Relaxed structures from a DFT study of the fcc Cu(111) / fluorite AuAl2(110) junction

They can include metastable forms and reference structures, such as a clean host or a free molecule. Learned potentials proposed many of the starting structures, and made any amorphous part.

The stack (30 Al, 15 Au and 70 Cu atoms), relaxed in r2SCAN under constraints:
115
Lattice="4.3152 0 0 0 17.8675 0 0 0 33" pbc="T T F"
Cu 1.285 0 6.5
Cu 3.442 1.276 6.5
Cu 1.285 2.552 6.5
Cu 3.442 3.829 6.5
Cu 1.285 5.105 6.5
Cu 3.442 6.381 6.5
Cu 1.285 7.657 6.5
Cu 3.442 8.934 6.5
Cu 1.285 10.21 6.5
Cu 3.442 11.486 6.5
Cu 1.285 12.762 6.5
Cu 3.442 14.039 6.5
Cu 1.285 15.315 6.5
Cu 3.442 16.591 6.5
Cu 2.754 0 8.568
Cu 0.596 1.276 8.568
Cu 2.754 2.552 8.568
Cu 0.596 3.829 8.568
Cu 2.754 5.105 8.568
Cu 0.596 6.381 8.568
Cu 2.754 7.657 8.568
Cu 0.596 8.934 8.568
Cu 2.754 10.21 8.568
Cu 0.596 11.486 8.568
Cu 2.754 12.762 8.568
Cu 0.596 14.039 8.568
Cu 2.754 15.315 8.568
Cu 0.596 16.591 8.568
Cu 4.212 0.018 10.626
Cu 2.047 1.285 10.623
Cu 4.198 2.56 10.632
Cu 2.044 3.833 10.63
Cu 4.207 5.097 10.631
Cu 2.053 6.37 10.627
Cu 4.216 7.649 10.625
Cu 2.072 8.936 10.623
Cu 4.239 10.21 10.635
Cu 2.088 11.493 10.644
Cu 4.246 12.769 10.64
Cu 2.083 14.047 10.633
Cu 4.23 15.326 10.631
Cu 2.062 16.607 10.63
Cu 1.35 0.017 12.693
Cu 3.474 1.291 12.706
Cu 1.307 2.562 12.69
Cu 3.46 3.833 12.72
Cu 1.317 5.095 12.716
Cu 3.5 6.349 12.697
Cu 1.37 7.641 12.669
Cu 3.56 8.918 12.686
Cu 1.439 10.21 12.7
Cu 3.62 11.479 12.721
Cu 1.454 12.758 12.717
Cu 3.594 14.042 12.703
Cu 1.411 15.327 12.688
Cu 3.545 16.619 12.692
Cu 0.573 1.24 14.743
Cu 2.822 7.652 14.707
Cu 0.778 8.967 14.711
Cu 2.938 15.339 14.726
Cu 2.671 2.558 14.772
Cu 0.517 3.863 14.784
Cu 0.586 6.404 14.787
Cu 3.01 10.213 14.79
Cu 3.056 12.751 14.795
Cu 0.865 14.03 14.757
Cu 0.703 16.597 14.79
Cu 2.788 17.841 14.805
Cu 2.691 5.142 14.859
Cu 0.899 11.478 14.875
Al 1.852 0.907 16.909
Al 1.882 3.919 16.914
Al 1.828 6.827 16.895
Al 1.745 9.897 16.899
Al 1.707 12.805 16.914
Al 1.762 15.837 16.903
Au 4.042 2.415 16.999
Au 3.941 8.361 16.981
Au 3.877 14.319 17.003
Au 1.817 5.389 19.047
Au 1.775 11.339 19.048
Au 1.8 17.302 19.042
Al 3.974 0.909 19.065
Al 3.973 3.914 19.071
Al 3.981 6.868 19.057
Al 3.924 9.86 19.056
Al 3.936 12.817 19.07
Al 3.944 15.824 19.064
Al 1.79 0.943 21.164
Au 3.961 2.409 21.185
Al 1.818 3.877 21.167
Al 1.787 6.897 21.165
Au 3.954 8.365 21.181
Al 1.806 9.832 21.166
Al 1.777 12.853 21.166
Au 3.95 14.322 21.184
Al 1.806 15.79 21.163
Al 3.955 0.908 23.29
Al 3.955 3.912 23.29
Au 1.797 5.388 23.29
Al 3.955 6.863 23.29
Al 3.955 9.868 23.29
Au 1.797 11.343 23.29
Al 3.955 12.819 23.29
Al 3.955 15.823 23.29
Au 1.797 17.299 23.29
Al 1.797 0.934 25.415
Au 3.955 2.41 25.415
Al 1.797 3.885 25.415
Al 1.797 6.89 25.415
Au 3.955 8.365 25.415
Al 1.797 9.841 25.415
Al 1.797 12.845 25.415
Au 3.955 14.321 25.415
Al 1.797 15.797 25.415

The stack (30 Al, 15 Au and 70 Cu atoms), relaxed in r2SCAN under constraints:
115
Lattice="4.3152 0 0 0 17.8675 0 0 0 33" pbc="T T F"
Cu 1.285 0 6.5
Cu 3.442 1.276 6.5
Cu 1.285 2.552 6.5
Cu 3.442 3.829 6.5
Cu 1.285 5.105 6.5
Cu 3.442 6.381 6.5
Cu 1.285 7.657 6.5
Cu 3.442 8.934 6.5
Cu 1.285 10.21 6.5
Cu 3.442 11.486 6.5
Cu 1.285 12.762 6.5
Cu 3.442 14.039 6.5
Cu 1.285 15.315 6.5
Cu 3.442 16.591 6.5
Cu 2.754 0 8.568
Cu 0.596 1.276 8.568
Cu 2.754 2.552 8.568
Cu 0.596 3.829 8.568
Cu 2.754 5.105 8.568
Cu 0.596 6.381 8.568
Cu 2.754 7.657 8.568
Cu 0.596 8.934 8.568
Cu 2.754 10.21 8.568
Cu 0.596 11.486 8.568
Cu 2.754 12.762 8.568
Cu 0.596 14.039 8.568
Cu 2.754 15.315 8.568
Cu 0.596 16.591 8.568
Cu 4.256 0 10.632
Cu 2.079 1.279 10.625
Cu 4.218 2.557 10.624
Cu 2.054 3.84 10.623
Cu 4.199 5.116 10.632
Cu 2.033 6.388 10.635
Cu 4.194 7.657 10.636
Cu 2.044 8.929 10.628
Cu 4.204 10.209 10.629
Cu 2.061 11.483 10.626
Cu 4.241 12.763 10.629
Cu 2.094 14.039 10.628
Cu 4.251 15.318 10.634
Cu 2.101 16.594 10.633
Cu 3.574 1.236 12.698
Cu 1.384 2.524 12.676
Cu 3.508 3.805 12.691
Cu 1.317 5.096 12.701
Cu 3.455 6.371 12.722
Cu 1.306 7.648 12.715
Cu 3.482 8.94 12.7
Cu 1.35 10.223 12.686
Cu 3.536 11.519 12.696
Cu 1.418 12.779 12.7
Cu 3.609 14.051 12.713
Cu 1.462 15.318 12.698
Cu 3.626 16.587 12.728
Cu 1.449 17.849 12.718
Cu 4.237 2.534 14.716
Cu 1.966 3.852 14.722
Cu 4.147 10.22 14.725
Cu 2.162 1.283 14.796
Cu 4.049 5.102 14.797
Cu 4.014 7.641 14.799
Cu 1.897 8.911 14.752
Cu 2.075 11.471 14.795
Cu 4.304 12.718 14.824
Cu 2.201 13.984 14.758
Cu 0.098 15.302 14.788
Cu 2.243 16.611 14.791
Cu 0.063 0.027 14.86
Cu 1.849 6.365 14.881
Al 0.927 1.746 16.9
Al 1.019 4.821 16.904
Al 1.033 7.728 16.915
Al 0.979 10.769 16.903
Al 0.891 13.705 16.915
Al 0.876 16.71 16.922
Au 3.136 3.284 16.987
Au 3.179 9.247 17.002
Au 3.024 15.208 17.007
Au 0.946 12.226 19.044
Au 0.936 0.313 19.055
Al 3.104 1.792 19.063
Al 3.125 4.785 19.061
Au 0.974 6.266 19.052
Al 3.145 7.744 19.07
Al 3.101 10.748 19.066
Al 3.104 13.701 19.072
Al 3.079 16.707 19.079
Al 0.938 1.824 21.171
Au 3.111 3.291 21.186
Al 0.97 4.758 21.169
Al 0.947 7.779 21.17
Au 3.114 9.248 21.187
Al 0.968 10.716 21.167
Al 0.933 13.734 21.169
Au 3.103 15.2 21.19
Al 0.956 16.667 21.173
Au 0.952 0.312 23.295
Al 3.11 1.788 23.295
Al 3.11 4.792 23.295
Au 0.952 6.268 23.295
Al 3.11 7.744 23.295
Al 3.11 10.748 23.295
Au 0.952 12.224 23.295
Al 3.11 13.7 23.295
Al 3.11 16.704 23.295
Al 0.952 1.815 25.419
Au 3.11 3.29 25.419
Al 0.952 4.766 25.419
Al 0.952 7.77 25.419
Au 3.11 9.246 25.419
Al 0.952 10.722 25.419
Al 0.952 13.726 25.419
Au 3.11 15.202 25.419
Al 0.952 16.678 25.419

The stack (30 Al, 15 Au and 68 Cu atoms), relaxed in r2SCAN under constraints:
113
Lattice="4.3152 0 0 0 17.8675 0 0 0 33" pbc="T T F"
Cu 1.285 0 6.5
Cu 3.442 1.276 6.5
Cu 1.285 2.552 6.5
Cu 3.442 3.829 6.5
Cu 1.285 5.105 6.5
Cu 3.442 6.381 6.5
Cu 1.285 7.657 6.5
Cu 3.442 8.934 6.5
Cu 1.285 10.21 6.5
Cu 3.442 11.486 6.5
Cu 1.285 12.762 6.5
Cu 3.442 14.039 6.5
Cu 1.285 15.315 6.5
Cu 3.442 16.591 6.5
Cu 2.754 0 8.568
Cu 0.596 1.276 8.568
Cu 2.754 2.552 8.568
Cu 0.596 3.829 8.568
Cu 2.754 5.105 8.568
Cu 0.596 6.381 8.568
Cu 2.754 7.657 8.568
Cu 0.596 8.934 8.568
Cu 2.754 10.21 8.568
Cu 0.596 11.486 8.568
Cu 2.754 12.762 8.568
Cu 0.596 14.039 8.568
Cu 2.754 15.315 8.568
Cu 0.596 16.591 8.568
Cu 2.077 1.274 10.617
Cu 4.25 2.555 10.626
Cu 2.104 3.829 10.629
Cu 4.263 5.108 10.64
Cu 2.104 6.385 10.629
Cu 4.248 7.66 10.626
Cu 2.074 8.939 10.617
Cu 4.216 10.224 10.617
Cu 2.038 11.498 10.626
Cu 4.186 12.77 10.643
Cu 2.032 14.041 10.648
Cu 4.187 15.313 10.641
Cu 2.04 16.584 10.627
Cu 4.218 17.859 10.619
Cu 1.365 0.039 12.686
Cu 3.564 1.281 12.668
Cu 1.464 2.549 12.702
Cu 3.652 3.811 12.724
Cu 1.517 5.102 12.707
Cu 3.653 6.394 12.724
Cu 1.464 7.653 12.704
Cu 3.562 8.922 12.669
Cu 1.363 10.163 12.686
Cu 3.464 11.439 12.694
Cu 1.292 12.737 12.715
Cu 3.441 14.036 12.74
Cu 1.291 15.33 12.713
Cu 3.465 16.63 12.694
Cu 0.095 2.288 14.732
Cu 0.073 5.101 14.748
Cu 0.095 7.913 14.732
Cu 0.581 11.284 14.71
Cu 0.58 16.788 14.711
Cu 2.719 0.26 14.798
Cu 2.22 3.803 14.778
Cu 2.223 6.395 14.781
Cu 2.718 9.946 14.798
Cu 2.753 12.581 14.759
Cu 0.596 14.037 14.767
Cu 2.749 15.493 14.759
Al 0.395 0.524 16.614
Al 0.4 9.681 16.611
Au 2.519 2.084 16.741
Au 2.521 8.12 16.74
Al 0.367 3.666 16.756
Al 0.365 6.537 16.755
Al 0.273 12.521 16.79
Al 0.275 15.549 16.79
Au 2.425 14.036 16.897
Al 2.495 0.641 18.856
Al 2.493 3.608 18.853
Au 0.343 5.102 18.895
Al 2.51 6.595 18.851
Al 2.474 9.564 18.856
Au 0.322 11.025 18.894
Al 2.485 12.501 18.926
Al 2.473 15.57 18.924
Au 0.326 17.047 18.893
Al 0.317 0.671 21
Au 2.489 2.129 21.002
Al 0.347 3.591 20.994
Al 0.319 6.612 20.994
Au 2.488 8.073 21.001
Al 0.345 9.531 21
Al 0.316 12.567 20.996
Au 2.488 14.036 21.018
Al 0.342 15.504 20.997
Al 2.489 0.621 23.12
Al 2.489 3.625 23.12
Au 0.331 5.101 23.12
Al 2.489 6.577 23.12
Al 2.489 9.581 23.12
Au 0.331 11.057 23.12
Al 2.489 12.533 23.12
Al 2.489 15.537 23.12
Au 0.331 17.013 23.12
Al 0.331 0.647 25.245
Au 2.489 2.123 25.245
Al 0.331 3.599 25.245
Al 0.331 6.603 25.245
Au 2.489 8.079 25.245
Al 0.331 9.555 25.245
Al 0.331 12.559 25.245
Au 2.489 14.035 25.245
Al 0.331 15.511 25.245

The stack (30 Al, 15 Au and 69 Cu atoms), relaxed in r2SCAN under constraints:
114
Lattice="4.3152 0 0 0 17.8675 0 0 0 33" pbc="T T F"
Cu 1.285 0 6.5
Cu 3.442 1.276 6.5
Cu 1.285 2.552 6.5
Cu 3.442 3.829 6.5
Cu 1.285 5.105 6.5
Cu 3.442 6.381 6.5
Cu 1.285 7.657 6.5
Cu 3.442 8.934 6.5
Cu 1.285 10.21 6.5
Cu 3.442 11.486 6.5
Cu 1.285 12.762 6.5
Cu 3.442 14.039 6.5
Cu 1.285 15.315 6.5
Cu 3.442 16.591 6.5
Cu 2.754 0 8.568
Cu 0.596 1.276 8.568
Cu 2.754 2.552 8.568
Cu 0.596 3.829 8.568
Cu 2.754 5.105 8.568
Cu 0.596 6.381 8.568
Cu 2.754 7.657 8.568
Cu 0.596 8.934 8.568
Cu 2.754 10.21 8.568
Cu 0.596 11.486 8.568
Cu 2.754 12.762 8.568
Cu 0.596 14.039 8.568
Cu 2.754 15.315 8.568
Cu 0.596 16.591 8.568
Cu 2.062 1.285 10.625
Cu 4.208 2.568 10.627
Cu 2.052 3.848 10.624
Cu 4.219 5.126 10.635
Cu 2.066 6.396 10.634
Cu 4.223 7.663 10.627
Cu 2.061 8.936 10.622
Cu 4.222 10.216 10.621
Cu 2.06 11.482 10.629
Cu 4.219 12.748 10.635
Cu 2.068 14.021 10.641
Cu 4.226 15.301 10.637
Cu 2.067 16.571 10.623
Cu 4.22 17.864 10.628
Cu 3.553 1.273 12.694
Cu 1.367 2.595 12.675
Cu 3.516 3.888 12.69
Cu 1.372 5.153 12.719
Cu 3.527 6.434 12.732
Cu 1.371 7.692 12.721
Cu 3.52 8.94 12.669
Cu 1.358 10.172 12.707
Cu 3.497 11.427 12.714
Cu 1.357 12.705 12.716
Cu 3.54 13.979 12.711
Cu 1.4 15.267 12.715
Cu 3.571 16.567 12.694
Cu 1.423 17.829 12.652
Cu 1.38 1.25 14.68
Cu 3.79 2.603 14.728
Cu 3.029 15.325 14.734
Cu 1.792 3.883 14.821
Cu 4.066 5.183 14.813
Cu 1.961 6.445 14.798
Cu 4.187 7.863 14.753
Cu 2.753 9.994 14.825
Cu 0.64 11.322 14.752
Cu 2.844 12.608 14.785
Cu 0.754 13.988 14.781
Cu 1.008 16.615 14.8
Cu 3.32 17.848 14.841
Al 0.342 9.699 16.633
Al 0.244 3.696 16.847
Al 0.301 6.58 16.833
Au 2.448 8.146 16.792
Al 0.192 12.548 16.838
Al 0.301 0.614 16.853
Au 2.422 2.141 16.929
Al 0.165 15.57 16.865
Au 2.339 14.074 16.952
Al 2.428 6.642 18.926
Al 2.386 9.588 18.917
Au 0.233 11.051 18.94
Al 2.406 0.65 18.999
Al 2.408 3.666 18.991
Au 0.261 5.152 18.978
Al 2.396 12.533 18.986
Al 2.383 15.572 19.012
Au 0.237 17.042 19
Al 0.229 0.696 21.102
Au 2.399 2.159 21.108
Al 0.256 3.628 21.081
Al 0.23 6.65 21.09
Au 2.399 8.111 21.083
Al 0.256 9.572 21.069
Al 0.226 12.574 21.069
Au 2.398 14.044 21.105
Al 0.251 15.511 21.1
Al 2.397 0.647 23.211
Al 2.397 3.651 23.211
Au 0.24 5.127 23.211
Al 2.397 6.603 23.211
Al 2.397 9.607 23.211
Au 0.24 11.083 23.211
Al 2.397 12.559 23.211
Al 2.397 15.563 23.211
Au 0.24 17.039 23.211
Al 0.24 0.674 25.335
Au 2.397 2.149 25.335
Al 0.24 3.625 25.335
Al 0.24 6.629 25.335
Au 2.397 8.105 25.335
Al 0.24 9.581 25.335
Al 0.24 12.585 25.335
Au 2.397 14.061 25.335
Al 0.24 15.537 25.335

The stack (30 Al, 15 Au and 67 Cu atoms), relaxed in r2SCAN under constraints:
112
Lattice="4.3152 0 0 0 17.8675 0 0 0 33" pbc="T T F"
Cu 1.285 0 6.5
Cu 3.442 1.276 6.5
Cu 1.285 2.552 6.5
Cu 3.442 3.829 6.5
Cu 1.285 5.105 6.5
Cu 3.442 6.381 6.5
Cu 1.285 7.657 6.5
Cu 3.442 8.934 6.5
Cu 1.285 10.21 6.5
Cu 3.442 11.486 6.5
Cu 1.285 12.762 6.5
Cu 3.442 14.039 6.5
Cu 1.285 15.315 6.5
Cu 3.442 16.591 6.5
Cu 2.754 0 8.568
Cu 0.596 1.276 8.568
Cu 2.754 2.552 8.568
Cu 0.596 3.829 8.568
Cu 2.754 5.105 8.568
Cu 0.596 6.381 8.568
Cu 2.754 7.657 8.568
Cu 0.596 8.934 8.568
Cu 2.754 10.21 8.568
Cu 0.596 11.486 8.568
Cu 2.754 12.762 8.568
Cu 0.596 14.039 8.568
Cu 2.754 15.315 8.568
Cu 0.596 16.591 8.568
Cu 4.195 0.001 10.62
Cu 2.061 1.286 10.639
Cu 4.241 2.562 10.648
Cu 4.26 5.096 10.633
Cu 2.107 6.38 10.628
Cu 4.261 7.658 10.615
Cu 2.091 8.94 10.612
Cu 4.233 10.218 10.608
Cu 2.059 11.503 10.611
Cu 4.196 12.775 10.621
Cu 2.028 14.049 10.635
Cu 4.187 15.321 10.638
Cu 2.026 16.599 10.632
Cu 2.099 3.826 10.662
Cu 1.303 0.047 12.681
Cu 3.523 1.327 12.69
Cu 1.489 5.106 12.723
Cu 3.677 6.378 12.687
Cu 1.496 7.683 12.685
Cu 3.62 8.93 12.675
Cu 1.403 10.2 12.655
Cu 3.522 11.435 12.675
Cu 1.308 12.713 12.682
Cu 3.452 14.009 12.701
Cu 1.287 15.307 12.719
Cu 3.448 16.603 12.691
Cu 1.41 2.585 12.761
Cu 3.614 3.84 12.776
Cu 2.724 0.145 14.68
Cu 2.269 6.46 14.693
Cu 0.098 7.726 14.738
Cu 2.291 9.228 14.715
Cu 2.737 12.547 14.694
Cu 0.595 13.842 14.743
Cu 2.752 15.293 14.747
Cu 0.588 16.714 14.725
Cu 0.542 1.428 14.805
Cu 0.124 5.17 14.792
Cu 0.558 11.214 14.784
Al 2.536 1.829 16.503
Al 2.483 4.851 16.542
Au 0.353 3.332 16.634
Al 2.574 10.951 16.596
Al 2.543 7.804 16.723
Au 0.382 9.388 16.719
Al 2.431 13.785 16.769
Al 2.431 16.808 16.767
Au 0.267 15.296 16.876
Au 2.495 0.452 18.837
Al 0.348 1.9 18.777
Al 0.336 4.848 18.752
Au 2.505 6.316 18.799
Al 0.358 7.821 18.794
Al 0.324 10.819 18.83
Au 2.487 12.281 18.868
Al 0.334 13.753 18.894
Al 0.325 16.843 18.887
Al 2.481 1.925 20.948
Au 0.338 3.382 20.937
Al 2.512 4.844 20.924
Al 2.482 7.834 20.918
Au 0.337 9.301 20.948
Al 2.507 16.763 20.939
Al 2.509 10.762 20.957
Al 2.481 13.827 20.958
Au 0.339 15.294 20.972
Au 2.496 0.391 23.067
Al 0.338 1.866 23.067
Al 0.338 4.871 23.067
Au 2.496 6.346 23.067
Al 0.338 7.822 23.067
Al 0.338 10.826 23.067
Au 2.496 12.302 23.067
Al 0.338 13.778 23.067
Al 0.338 16.782 23.067
Al 2.496 1.893 25.191
Au 0.338 3.369 25.191
Al 2.496 4.844 25.191
Al 2.496 7.849 25.191
Au 0.338 9.324 25.191
Al 2.496 10.8 25.191
Al 2.496 13.804 25.191
Au 0.338 15.28 25.191
Al 2.496 16.756 25.191

One of the parted halves (70 Cu atoms), relaxed in r2SCAN with the first 28 atoms held:
70
Lattice="4.3152 0 0 0 17.8675 0 0 0 33" pbc="T T F"
Cu 1.285 0 6.5
Cu 3.442 1.276 6.5
Cu 1.285 2.552 6.5
Cu 3.442 3.829 6.5
Cu 1.285 5.105 6.5
Cu 3.442 6.381 6.5
Cu 1.285 7.657 6.5
Cu 3.442 8.934 6.5
Cu 1.285 10.21 6.5
Cu 3.442 11.486 6.5
Cu 1.285 12.762 6.5
Cu 3.442 14.039 6.5
Cu 1.285 15.315 6.5
Cu 3.442 16.591 6.5
Cu 2.754 0 8.568
Cu 0.596 1.276 8.568
Cu 2.754 2.552 8.568
Cu 0.596 3.829 8.568
Cu 2.754 5.105 8.568
Cu 0.596 6.381 8.568
Cu 2.754 7.657 8.568
Cu 0.596 8.934 8.568
Cu 2.754 10.21 8.568
Cu 0.596 11.486 8.568
Cu 2.754 12.762 8.568
Cu 0.596 14.039 8.568
Cu 2.754 15.315 8.568
Cu 0.596 16.591 8.568
Cu 4.224 0.004 10.628
Cu 2.066 1.28 10.628
Cu 4.224 2.557 10.628
Cu 2.066 3.833 10.628
Cu 4.223 5.11 10.628
Cu 2.065 6.385 10.628
Cu 4.223 7.662 10.627
Cu 2.065 8.939 10.628
Cu 4.223 10.215 10.627
Cu 2.065 11.492 10.628
Cu 4.223 12.768 10.628
Cu 2.066 14.043 10.628
Cu 4.223 15.32 10.628
Cu 2.066 16.596 10.628
Cu 1.379 0.01 12.69
Cu 3.537 1.286 12.691
Cu 1.379 2.562 12.69
Cu 3.537 3.837 12.689
Cu 1.378 5.114 12.689
Cu 3.536 6.391 12.688
Cu 1.378 7.666 12.688
Cu 3.534 8.944 12.689
Cu 1.378 10.22 12.688
Cu 3.535 11.495 12.69
Cu 1.377 12.771 12.689
Cu 3.535 14.048 12.689
Cu 1.376 15.325 12.689
Cu 3.536 16.602 12.69
Cu 2.846 0.017 14.736
Cu 0.688 1.293 14.736
Cu 2.845 2.57 14.735
Cu 0.687 3.846 14.734
Cu 2.846 5.123 14.733
Cu 0.688 6.399 14.734
Cu 2.845 7.675 14.733
Cu 0.686 8.95 14.733
Cu 2.843 10.228 14.734
Cu 0.686 11.504 14.734
Cu 2.845 12.78 14.734
Cu 0.688 14.056 14.734
Cu 2.845 15.332 14.733
Cu 0.688 16.608 14.734

One of the parted halves (30 Al and 15 Au atoms), relaxed in r2SCAN with the first 18 atoms held:
45
Lattice="4.3152 0 0 0 17.8675 0 0 0 33" pbc="T T F"
Al 3.955 0.908 23.29
Al 3.955 3.912 23.29
Au 1.797 5.388 23.29
Al 3.955 6.863 23.29
Al 3.955 9.868 23.29
Au 1.797 11.343 23.29
Al 3.955 12.819 23.29
Al 3.955 15.823 23.29
Au 1.797 17.299 23.29
Al 1.797 0.934 25.415
Au 3.955 2.41 25.415
Al 1.797 3.885 25.415
Al 1.797 6.89 25.415
Au 3.955 8.365 25.415
Al 1.797 9.841 25.415
Al 1.797 12.845 25.415
Au 3.955 14.321 25.415
Al 1.797 15.797 25.415
Al 1.793 0.931 16.929
Al 1.798 3.887 16.932
Al 1.792 6.897 16.936
Al 1.797 9.852 16.93
Al 1.791 12.843 16.93
Al 1.796 15.8 16.932
Au 3.953 2.411 16.966
Au 3.952 8.373 16.97
Au 3.95 14.322 16.969
Al 3.962 0.903 19.041
Al 3.942 3.92 19.042
Al 3.956 6.858 19.042
Al 3.945 9.88 19.045
Al 3.959 12.815 19.044
Al 3.948 15.833 19.043
Au 1.79 5.389 19.07
Au 1.794 11.348 19.076
Au 1.798 17.302 19.072
Al 1.777 0.946 21.175
Au 3.951 2.41 21.168
Al 1.81 3.875 21.174
Al 1.778 6.902 21.175
Au 3.952 8.366 21.168
Al 1.812 9.83 21.175
Al 1.781 12.86 21.178
Au 3.956 14.324 21.169
Al 1.815 15.788 21.174
